Relaxed structures from a DFT study of S at the coincidence interface of Rh(111) with TiN(001)

They can include metastable forms and reference structures, such as a clean host or a free molecule. Learned potentials proposed many of the starting structures, and made any amorphous part.

A slab (N44Rh96STi44), relaxed in r2SCAN with the first 38 atoms held:
185
Lattice="-2.6874 9.3093 0 -10.7495 0 0 0 0 32.61" pbc="T T F"
N -4.193 0.887 12.735
N -5.904 3.469 12.844
N -7.606 6.022 12.847
N -11.761 6.814 12.827
N -0.064 0.025 12.911
Ti -2.164 0.435 12.9
Ti -6.222 1.343 12.895
N -8.317 1.757 12.895
N -1.761 2.547 12.899
Ti -3.831 2.932 12.887
Ti -7.936 3.831 12.899
N -10.029 4.297 12.882
N -3.457 5.067 12.876
Ti -5.543 5.539 12.877
Ti -9.648 6.369 12.945
Ti -3.11 7.27 12.93
N -5.158 7.612 12.86
Ti -7.256 8.15 12.896
N -9.307 8.539 12.862
Ti -10.439 2.173 12.973
Ti -1.404 4.754 12.988
Ti -11.348 8.917 12.976
Rh -7.676 2.021 15.012
Rh -2.211 2.111 14.989
Rh -6.253 4.283 15.011
Rh -3.568 4.478 14.965
Rh -7.611 6.613 14.961
Rh -4.902 6.829 14.988
Rh -8.946 8.991 14.985
Rh -3.489 9.085 15.049
Rh -9.053 4.38 15.123
Rh -4.891 2.052 15.178
Rh -2.175 6.724 15.238
Rh -6.227 9.084 15.172
Rh -10.323 6.718 15.317
Rh -10.283 2.064 15.375
Rh -11.627 4.394 15.357
Rh -11.631 9.037 15.354
N -2.105 0.466 6.51
N -6.267 1.318 6.505
N -10.416 2.162 6.523
N -3.817 3.008 6.507
N -7.976 3.856 6.516
N -1.375 4.699 6.519
N -5.528 5.545 6.509
N -9.685 6.393 6.515
N -3.085 7.236 6.518
N -7.241 8.084 6.501
N -11.395 8.932 6.517
Ti -0.031 0.046 6.689
Ti -4.184 0.891 6.657
Ti -8.343 1.738 6.686
Ti -1.736 2.585 6.685
Ti -5.899 3.433 6.671
Ti -10.051 4.276 6.686
Ti -3.447 5.12 6.682
Ti -7.611 5.972 6.677
Ti -11.76 6.815 6.679
Ti -5.158 7.658 6.674
Ti -9.323 8.509 6.676
N -4.186 0.892 8.623
N -5.896 3.43 8.643
N -5.163 7.662 8.65
N -0.031 0.045 8.668
Ti -2.109 0.463 8.67
Ti -6.263 1.319 8.665
N -8.343 1.738 8.664
Ti -10.416 2.161 8.694
N -1.74 2.583 8.665
Ti -3.818 3.006 8.666
Ti -7.975 3.856 8.678
N -10.052 4.276 8.664
Ti -1.374 4.699 8.682
N -3.45 5.123 8.662
Ti -5.529 5.547 8.669
N -7.608 5.969 8.653
Ti -9.687 6.393 8.678
N -11.759 6.815 8.655
Ti -3.083 7.235 8.68
Ti -7.24 8.087 8.661
N -9.32 8.509 8.651
Ti -11.397 8.932 8.684
Ti -4.185 0.886 10.699
Ti -5.901 3.45 10.719
Ti -7.618 5.996 10.734
Ti -5.155 7.638 10.729
Ti -9.326 8.521 10.732
Ti -0.032 0.042 10.761
N -2.105 0.458 10.8
N -6.269 1.323 10.791
Ti -8.344 1.738 10.751
N -10.416 2.158 10.837
Ti -1.737 2.578 10.755
N -3.817 3.003 10.791
N -7.976 3.859 10.808
Ti -10.054 4.28 10.768
N -1.373 4.693 10.83
Ti -3.437 5.102 10.754
N -5.528 5.545 10.794
N -9.684 6.399 10.814
Ti -11.759 6.814 10.769
N -3.085 7.234 10.817
N -7.243 8.088 10.789
N -11.397 8.937 10.826
Rh -6.306 1.259 17.31
Rh -3.592 1.293 17.344
Rh -7.641 3.597 17.307
Rh -4.934 3.612 17.321
Rh -6.277 5.916 17.261
Rh -3.606 5.966 17.319
Rh -7.636 8.239 17.299
Rh -4.93 8.285 17.336
Rh -0.927 1.278 17.405
Rh -2.279 3.619 17.377
Rh -8.958 5.934 17.39
Rh -8.948 1.29 17.489
Rh -10.297 3.608 17.5
Rh -11.651 5.932 17.506
Rh -13.005 8.256 17.456
Rh -10.294 8.274 17.463
Rh -4.935 0.501 19.527
Rh -6.278 2.834 19.524
Rh -3.608 2.833 19.538
Rh -7.606 5.155 19.529
Rh -4.943 5.159 19.5
Rh -6.28 7.477 19.507
Rh -10.322 0.507 19.599
Rh -7.604 0.51 19.602
Rh -2.267 0.508 19.552
Rh -8.946 2.834 19.614
Rh -0.924 2.831 19.592
Rh -10.291 5.156 19.617
Rh -2.276 5.159 19.586
Rh -11.653 7.49 19.62
Rh -8.943 7.482 19.573
Rh -3.62 7.49 19.562
Rh -4.941 6.711 21.743
Rh -10.311 2.063 21.789
Rh -7.615 2.053 21.785
Rh -4.942 2.051 21.763
Rh -2.262 2.055 21.762
Rh -11.664 4.388 21.775
Rh -8.959 4.39 21.785
Rh -6.272 4.38 21.762
Rh -3.604 4.385 21.751
Rh -10.31 6.716 21.786
Rh -7.614 6.702 21.768
Rh -2.255 6.711 21.784
Rh -11.655 9.041 21.787
Rh -8.959 9.028 21.769
Rh -6.287 9.031 21.754
Rh -3.599 9.036 21.771
Rh -3.601 1.276 23.937
Rh -0.91 1.285 23.939
Rh -7.617 3.608 23.945
Rh -2.258 3.605 23.943
Rh -3.608 5.929 23.937
Rh -13.004 8.268 23.948
Rh -4.946 8.256 23.938
Rh -8.962 1.294 23.97
Rh -6.282 1.284 23.966
Rh -10.302 3.612 23.963
Rh -4.95 3.602 23.955
Rh -11.653 5.933 23.952
Rh -8.957 5.927 23.969
Rh -6.283 5.92 23.954
Rh -10.306 8.269 23.961
Rh -7.622 8.253 23.95
Rh -10.324 0.499 26.103
Rh -7.624 0.468 26.105
Rh -4.924 0.491 26.108
Rh -2.25 0.497 26.09
Rh -3.584 2.818 26.099
Rh -0.918 2.835 26.1
Rh -10.346 5.181 26.099
Rh -4.904 5.166 26.095
Rh -2.254 5.159 26.094
Rh -11.669 7.489 26.1
Rh -8.967 7.489 26.112
Rh -6.267 7.486 26.107
Rh -3.595 7.488 26.093
Rh -9.019 2.805 26.196
Rh -6.226 2.795 26.203
Rh -7.617 5.212 26.2
S -7.622 3.603 27.759

A slab (N44Rh96STi44), relaxed in r2SCAN with the first 38 atoms held:
185
Lattice="-2.6874 9.3093 0 -10.7495 0 0 0 0 32.61" pbc="T T F"
N -4.193 0.887 12.735
N -5.904 3.469 12.844
N -7.606 6.022 12.847
N -11.761 6.814 12.827
N -0.064 0.025 12.911
Ti -2.164 0.435 12.9
Ti -6.222 1.343 12.895
N -8.317 1.757 12.895
N -1.761 2.547 12.899
Ti -3.831 2.932 12.887
Ti -7.936 3.831 12.899
N -10.029 4.297 12.882
N -3.457 5.067 12.876
Ti -5.543 5.539 12.877
Ti -9.648 6.369 12.945
Ti -3.11 7.27 12.93
N -5.158 7.612 12.86
Ti -7.256 8.15 12.896
N -9.307 8.539 12.862
Ti -10.439 2.173 12.973
Ti -1.404 4.754 12.988
Ti -11.348 8.917 12.976
Rh -7.676 2.021 15.012
Rh -2.211 2.111 14.989
Rh -6.253 4.283 15.011
Rh -3.568 4.478 14.965
Rh -7.611 6.613 14.961
Rh -4.902 6.829 14.988
Rh -8.946 8.991 14.985
Rh -3.489 9.085 15.049
Rh -9.053 4.38 15.123
Rh -4.891 2.052 15.178
Rh -2.175 6.724 15.238
Rh -6.227 9.084 15.172
Rh -10.323 6.718 15.317
Rh -10.283 2.064 15.375
Rh -11.627 4.394 15.357
Rh -11.631 9.037 15.354
N -2.106 0.466 6.51
N -6.268 1.318 6.505
N -10.417 2.161 6.523
N -3.818 3.008 6.507
N -7.976 3.856 6.516
N -1.376 4.698 6.519
N -5.529 5.545 6.509
N -9.686 6.393 6.515
N -3.085 7.236 6.518
N -7.241 8.084 6.502
N -11.396 8.932 6.517
Ti -0.032 0.046 6.689
Ti -4.185 0.891 6.657
Ti -8.344 1.738 6.686
Ti -1.737 2.585 6.685
Ti -5.9 3.433 6.671
Ti -10.052 4.276 6.686
Ti -3.448 5.12 6.681
Ti -7.611 5.971 6.677
Ti -11.761 6.815 6.679
Ti -5.159 7.658 6.674
Ti -9.324 8.508 6.676
N -4.187 0.892 8.623
N -5.896 3.43 8.643
N -5.163 7.662 8.65
N -0.032 0.045 8.668
Ti -2.11 0.463 8.67
Ti -6.264 1.319 8.665
N -8.343 1.737 8.664
Ti -10.416 2.161 8.694
N -1.741 2.583 8.665
Ti -3.819 3.006 8.666
Ti -7.976 3.856 8.678
N -10.052 4.276 8.664
Ti -1.374 4.699 8.682
N -3.451 5.123 8.662
Ti -5.529 5.547 8.669
N -7.609 5.969 8.653
Ti -9.687 6.393 8.678
N -11.759 6.815 8.655
Ti -3.084 7.235 8.68
Ti -7.24 8.087 8.661
N -9.321 8.508 8.651
Ti -11.398 8.932 8.684
Ti -4.186 0.886 10.699
Ti -5.901 3.45 10.719
Ti -7.619 5.996 10.734
Ti -5.155 7.638 10.73
Ti -9.326 8.521 10.732
Ti -0.032 0.042 10.762
N -2.105 0.458 10.8
N -6.27 1.323 10.791
Ti -8.344 1.738 10.751
N -10.416 2.158 10.836
Ti -1.737 2.578 10.754
N -3.817 3.003 10.791
N -7.976 3.858 10.808
Ti -10.054 4.28 10.768
N -1.373 4.693 10.83
Ti -3.437 5.101 10.754
N -5.529 5.545 10.794
N -9.684 6.399 10.814
Ti -11.759 6.814 10.769
N -3.085 7.234 10.817
N -7.243 8.088 10.789
N -11.397 8.936 10.826
Rh -6.306 1.256 17.313
Rh -3.595 1.29 17.346
Rh -7.643 3.594 17.306
Rh -4.933 3.611 17.321
Rh -6.279 5.913 17.26
Rh -3.608 5.964 17.315
Rh -7.637 8.238 17.301
Rh -4.932 8.282 17.336
Rh -0.927 1.276 17.405
Rh -2.275 3.614 17.38
Rh -8.96 5.931 17.389
Rh -8.949 1.289 17.493
Rh -10.301 3.603 17.505
Rh -11.651 5.93 17.501
Rh -13.007 8.256 17.453
Rh -10.295 8.272 17.466
Rh -4.938 0.495 19.533
Rh -6.277 2.83 19.521
Rh -3.613 2.831 19.538
Rh -7.608 5.156 19.529
Rh -4.943 5.158 19.5
Rh -6.282 7.474 19.508
Rh -10.32 0.496 19.601
Rh -7.603 0.501 19.608
Rh -2.271 0.499 19.552
Rh -8.942 2.831 19.616
Rh -0.927 2.828 19.594
Rh -10.299 5.162 19.617
Rh -2.28 5.161 19.581
Rh -11.655 7.485 19.618
Rh -8.947 7.481 19.578
Rh -3.62 7.486 19.561
Rh -2.254 2.057 21.742
Rh -4.948 6.704 21.75
Rh -4.938 2.048 21.765
Rh -10.327 2.063 21.769
Rh -7.617 2.054 21.789
Rh -11.659 4.388 21.782
Rh -8.955 4.368 21.765
Rh -6.279 4.372 21.761
Rh -3.609 4.379 21.756
Rh -10.305 6.709 21.798
Rh -7.618 6.698 21.77
Rh -2.256 6.709 21.778
Rh -11.658 9.044 21.798
Rh -8.961 9.032 21.788
Rh -6.285 9.03 21.76
Rh -3.603 9.033 21.772
Rh -3.601 1.269 23.943
Rh -0.914 1.276 23.939
Rh -4.94 3.592 23.947
Rh -2.259 3.597 23.937
Rh -6.283 5.928 23.947
Rh -3.602 5.929 23.934
Rh -4.951 8.254 23.944
Rh -8.966 1.282 23.964
Rh -6.277 1.267 23.967
Rh -10.311 3.607 23.951
Rh -7.621 3.603 23.962
Rh -11.657 5.938 23.956
Rh -8.964 5.934 23.962
Rh -13.001 8.262 23.952
Rh -10.305 8.266 23.973
Rh -7.629 8.254 23.96
Rh -10.317 0.508 26.097
Rh -2.254 0.494 26.092
Rh -8.975 2.831 26.104
Rh -3.592 2.818 26.093
Rh -0.914 2.829 26.093
Rh -6.279 2.869 26.115
Rh -4.93 5.146 26.097
Rh -2.256 5.148 26.093
Rh -10.321 5.155 26.102
Rh -7.627 5.156 26.108
Rh -6.239 7.45 26.109
Rh -11.703 7.462 26.11
Rh -3.596 7.482 26.095
Rh -7.66 0.523 26.206
Rh -4.9 0.511 26.201
Rh -8.971 7.44 26.205
S -8.964 9.032 27.787

A slab (N44Rh95STi44), relaxed in r2SCAN with the first 38 atoms held:
184
Lattice="-2.6874 9.3093 0 -10.7495 0 0 0 0 32.61" pbc="T T F"
N -4.193 0.887 12.735
N -5.904 3.469 12.844
N -7.606 6.022 12.847
N -11.761 6.814 12.827
N -0.064 0.025 12.911
Ti -2.164 0.435 12.9
Ti -6.222 1.343 12.895
N -8.317 1.757 12.895
N -1.761 2.547 12.899
Ti -3.831 2.932 12.887
Ti -7.936 3.831 12.899
N -10.029 4.297 12.882
N -3.457 5.067 12.876
Ti -5.543 5.539 12.877
Ti -9.648 6.369 12.945
Ti -3.11 7.27 12.93
N -5.158 7.612 12.86
Ti -7.256 8.15 12.896
N -9.307 8.539 12.862
Ti -10.439 2.173 12.973
Ti -1.404 4.754 12.988
Ti -11.348 8.917 12.976
Rh -7.676 2.021 15.012
Rh -2.211 2.111 14.989
Rh -6.253 4.283 15.011
Rh -3.568 4.478 14.965
Rh -7.611 6.613 14.961
Rh -4.902 6.829 14.988
Rh -8.946 8.991 14.985
Rh -3.489 9.085 15.049
Rh -9.053 4.38 15.123
Rh -4.891 2.052 15.178
Rh -2.175 6.724 15.238
Rh -6.227 9.084 15.172
Rh -10.323 6.718 15.317
Rh -10.283 2.064 15.375
Rh -11.627 4.394 15.357
Rh -11.631 9.037 15.354
N -2.106 0.466 6.51
N -6.267 1.318 6.505
N -10.416 2.161 6.524
N -3.817 3.008 6.507
N -7.976 3.856 6.516
N -1.376 4.699 6.519
N -5.529 5.545 6.509
N -9.686 6.393 6.515
N -3.085 7.236 6.518
N -7.241 8.084 6.502
N -11.396 8.932 6.517
Ti -0.032 0.046 6.689
Ti -4.185 0.891 6.657
Ti -8.344 1.738 6.686
Ti -1.737 2.585 6.685
Ti -5.9 3.433 6.671
Ti -10.051 4.276 6.686
Ti -3.448 5.12 6.681
Ti -7.611 5.971 6.677
Ti -11.761 6.815 6.679
Ti -5.159 7.659 6.674
Ti -9.324 8.509 6.676
N -4.187 0.892 8.623
N -5.896 3.43 8.644
N -5.163 7.662 8.65
N -0.031 0.045 8.669
Ti -2.11 0.463 8.67
Ti -6.264 1.319 8.665
N -8.343 1.737 8.664
Ti -10.416 2.161 8.694
N -1.741 2.583 8.665
Ti -3.819 3.006 8.666
Ti -7.976 3.855 8.678
N -10.052 4.276 8.664
Ti -1.374 4.699 8.682
N -3.45 5.123 8.662
Ti -5.529 5.547 8.669
N -7.609 5.969 8.653
Ti -9.687 6.393 8.678
N -11.759 6.815 8.655
Ti -3.084 7.235 8.68
Ti -7.24 8.087 8.661
N -9.32 8.508 8.651
Ti -11.398 8.932 8.684
Ti -4.185 0.886 10.699
Ti -5.901 3.45 10.719
Ti -7.619 5.996 10.734
Ti -5.155 7.638 10.73
Ti -9.326 8.521 10.732
Ti -0.032 0.042 10.762
N -2.105 0.458 10.8
N -6.27 1.323 10.791
Ti -8.345 1.738 10.752
N -10.416 2.158 10.837
Ti -1.737 2.578 10.754
N -3.817 3.003 10.791
N -7.976 3.859 10.808
Ti -10.054 4.281 10.769
N -1.373 4.693 10.83
Ti -3.437 5.101 10.754
N -5.529 5.545 10.794
N -9.684 6.399 10.814
Ti -11.759 6.814 10.77
N -3.085 7.234 10.817
N -7.243 8.088 10.789
N -11.397 8.936 10.827
Rh -6.308 1.257 17.309
Rh -3.594 1.293 17.345
Rh -7.642 3.596 17.305
Rh -4.936 3.611 17.323
Rh -6.278 5.917 17.266
Rh -3.61 5.966 17.316
Rh -7.636 8.235 17.298
Rh -4.933 8.285 17.337
Rh -0.929 1.279 17.404
Rh -2.281 3.618 17.379
Rh -8.961 5.928 17.397
Rh -8.95 1.288 17.489
Rh -10.299 3.606 17.501
Rh -11.654 5.93 17.502
Rh -13.008 8.258 17.452
Rh -10.295 8.272 17.462
Rh -4.938 0.501 19.524
Rh -6.28 2.829 19.522
Rh -3.61 2.832 19.544
Rh -7.606 5.15 19.53
Rh -4.942 5.157 19.503
Rh -6.282 7.482 19.516
Rh -10.325 0.503 19.599
Rh -7.607 0.506 19.599
Rh -2.267 0.51 19.552
Rh -8.951 2.833 19.611
Rh -0.929 2.83 19.593
Rh -10.298 5.157 19.619
Rh -2.279 5.158 19.587
Rh -11.657 7.487 19.616
Rh -8.948 7.482 19.569
Rh -3.619 7.487 19.56
Rh -6.289 9.015 21.734
Rh -4.94 2.048 21.765
Rh -10.318 2.06 21.787
Rh -7.615 2.057 21.78
Rh -2.266 2.05 21.766
Rh -11.66 4.384 21.78
Rh -8.959 4.376 21.788
Rh -6.279 4.374 21.76
Rh -3.608 4.377 21.76
Rh -10.305 6.711 21.789
Rh -7.621 6.695 21.765
Rh -4.945 6.696 21.752
Rh -2.254 6.706 21.779
Rh -11.657 9.043 21.789
Rh -8.963 9.032 21.769
Rh -3.604 9.031 21.768
Rh -3.603 1.237 23.931
Rh -0.92 1.272 23.948
Rh -11.654 5.945 23.95
Rh -6.285 5.928 23.944
Rh -3.604 5.932 23.926
Rh -7.625 8.249 23.936
Rh -4.949 8.244 23.933
Rh -13.006 8.259 23.948
Rh -8.972 1.284 23.957
Rh -6.279 1.269 23.961
Rh -10.322 3.612 23.954
Rh -7.614 3.605 23.954
Rh -4.927 3.577 23.99
Rh -2.267 3.587 23.98
Rh -8.964 5.926 23.957
Rh -10.308 8.266 23.953
S -3.57 3.342 26.045
Rh -10.317 0.501 26.106
Rh -7.629 0.506 26.117
Rh -4.957 0.469 26.093
Rh -2.245 0.467 26.081
Rh -8.976 2.84 26.112
Rh -6.355 2.804 26.126
Rh -0.858 2.803 26.114
Rh -10.314 5.183 26.102
Rh -7.627 5.158 26.11
Rh -4.97 5.203 26.137
Rh -2.227 5.241 26.126
Rh -11.644 7.516 26.103
Rh -8.971 7.496 26.108
Rh -6.299 7.497 26.099
Rh -3.602 7.512 26.104

A slab (N44Rh96STi44), relaxed in r2SCAN with the first 38 atoms held:
185
Lattice="-2.6874 9.3093 0 -10.7495 0 0 0 0 32.61" pbc="T T F"
N -4.193 0.887 12.735
N -5.904 3.469 12.844
N -7.606 6.022 12.847
N -11.761 6.814 12.827
N -0.064 0.025 12.911
Ti -2.164 0.435 12.9
Ti -6.222 1.343 12.895
N -8.317 1.757 12.895
N -1.761 2.547 12.899
Ti -3.831 2.932 12.887
Ti -7.936 3.831 12.899
N -10.029 4.297 12.882
N -3.457 5.067 12.876
Ti -5.543 5.539 12.877
Ti -9.648 6.369 12.945
Ti -3.11 7.27 12.93
N -5.158 7.612 12.86
Ti -7.256 8.15 12.896
N -9.307 8.539 12.862
Ti -10.439 2.173 12.973
Ti -1.404 4.754 12.988
Ti -11.348 8.917 12.976
Rh -7.676 2.021 15.012
Rh -2.211 2.111 14.989
Rh -6.253 4.283 15.011
Rh -3.568 4.478 14.965
Rh -7.611 6.613 14.961
Rh -4.902 6.829 14.988
Rh -8.946 8.991 14.985
Rh -3.489 9.085 15.049
Rh -9.053 4.38 15.123
Rh -4.891 2.052 15.178
Rh -2.175 6.724 15.238
Rh -6.227 9.084 15.172
Rh -10.323 6.718 15.317
Rh -10.283 2.064 15.375
Rh -11.627 4.394 15.357
Rh -11.631 9.037 15.354
S -10.057 4.269 3.966
Ti -10.052 4.276 6.093
N -2.103 0.464 6.518
N -6.267 1.324 6.511
N -3.813 3.012 6.514
N -5.534 5.541 6.516
N -3.087 7.23 6.524
N -7.246 8.086 6.51
N -11.396 8.932 6.525
N -10.419 2.148 6.566
N -7.971 3.856 6.567
N -1.383 4.699 6.569
N -9.685 6.406 6.559
Ti -0.029 0.027 6.683
Ti -4.182 0.889 6.653
Ti -8.358 1.758 6.673
Ti -1.726 2.593 6.67
Ti -5.887 3.425 6.666
Ti -3.463 5.128 6.676
Ti -7.623 5.963 6.662
Ti -11.75 6.795 6.668
Ti -5.162 7.66 6.67
Ti -9.327 8.53 6.67
N -4.185 0.895 8.62
N -5.905 3.438 8.638
N -7.614 5.971 8.645
N -11.758 6.813 8.647
N -5.166 7.658 8.646
N -9.324 8.505 8.643
N -0.028 0.047 8.659
Ti -2.104 0.458 8.665
Ti -6.263 1.335 8.661
N -8.345 1.74 8.655
Ti -10.408 2.22 8.681
N -1.737 2.582 8.657
Ti -3.809 3.008 8.663
Ti -8.032 3.869 8.665
N -10.052 4.277 8.693
Ti -12.07 4.686 8.669
N -3.443 5.115 8.656
Ti -5.54 5.545 8.667
Ti -9.697 6.331 8.664
Ti -3.085 7.218 8.676
Ti -7.248 8.092 8.656
Ti -11.397 8.932 8.677
Ti -4.184 0.884 10.696
Ti -8.349 1.749 10.745
Ti -1.736 2.582 10.747
Ti -5.893 3.444 10.716
Ti -7.622 5.993 10.728
Ti -5.156 7.639 10.726
Ti -9.328 8.533 10.725
Ti -0.03 0.034 10.754
N -2.104 0.459 10.797
N -6.271 1.325 10.79
N -10.418 2.163 10.834
N -3.817 3.004 10.791
N -7.981 3.862 10.806
Ti -10.059 4.275 10.833
N -1.369 4.691 10.829
Ti -3.444 5.107 10.751
N -5.53 5.544 10.794
N -9.683 6.395 10.812
Ti -11.753 6.804 10.762
N -3.085 7.234 10.816
N -7.244 8.087 10.787
N -11.397 8.937 10.822
Rh -6.307 1.254 17.309
Rh -3.594 1.29 17.346
Rh -7.641 3.593 17.308
Rh -4.935 3.609 17.322
Rh -6.278 5.912 17.261
Rh -3.608 5.963 17.316
Rh -7.636 8.236 17.299
Rh -4.933 8.282 17.337
Rh -0.929 1.276 17.404
Rh -2.28 3.615 17.376
Rh -8.958 5.929 17.387
Rh -8.949 1.286 17.49
Rh -10.297 3.605 17.5
Rh -11.651 5.929 17.501
Rh -13.007 8.255 17.452
Rh -10.294 8.27 17.463
Rh -4.937 0.495 19.528
Rh -6.279 2.829 19.522
Rh -3.608 2.83 19.538
Rh -7.609 5.152 19.527
Rh -4.942 5.157 19.502
Rh -6.281 7.473 19.507
Rh -10.324 0.5 19.6
Rh -7.606 0.502 19.602
Rh -2.267 0.503 19.553
Rh -8.949 2.83 19.613
Rh -0.927 2.829 19.592
Rh -10.298 5.155 19.617
Rh -2.278 5.157 19.582
Rh -11.656 7.484 19.617
Rh -8.947 7.477 19.571
Rh -3.619 7.485 19.561
Rh -4.945 6.702 21.75
Rh -4.941 2.046 21.758
Rh -2.263 2.048 21.762
Rh -10.313 2.056 21.787
Rh -7.616 2.053 21.782
Rh -11.66 4.381 21.782
Rh -8.956 4.381 21.783
Rh -6.278 4.372 21.759
Rh -3.608 4.378 21.757
Rh -10.306 6.709 21.791
Rh -7.616 6.699 21.762
Rh -2.256 6.705 21.779
Rh -11.655 9.039 21.792
Rh -8.961 9.03 21.775
Rh -6.287 9.027 21.754
Rh -3.601 9.029 21.773
Rh -3.599 1.269 23.942
Rh -0.913 1.274 23.945
Rh -4.939 3.597 23.947
Rh -2.258 3.601 23.943
Rh -6.279 5.925 23.946
Rh -3.602 5.926 23.942
Rh -4.945 8.251 23.943
Rh -8.967 1.279 23.962
Rh -6.277 1.272 23.957
Rh -10.312 3.607 23.956
Rh -7.618 3.602 23.96
Rh -11.658 5.931 23.957
Rh -8.962 5.93 23.96
Rh -13.004 8.257 23.952
Rh -10.309 8.26 23.962
Rh -7.622 8.251 23.951
Rh -10.316 0.5 26.103
Rh -7.624 0.5 26.113
Rh -4.935 0.491 26.108
Rh -2.253 0.494 26.097
Rh -8.969 2.83 26.11
Rh -6.28 2.821 26.111
Rh -3.596 2.818 26.098
Rh -0.91 2.826 26.099
Rh -7.623 5.15 26.112
Rh -4.938 5.146 26.103
Rh -10.314 5.156 26.107
Rh -2.255 5.152 26.1
Rh -11.659 7.482 26.107
Rh -8.967 7.48 26.112
Rh -6.28 7.472 26.105
Rh -3.598 7.478 26.1
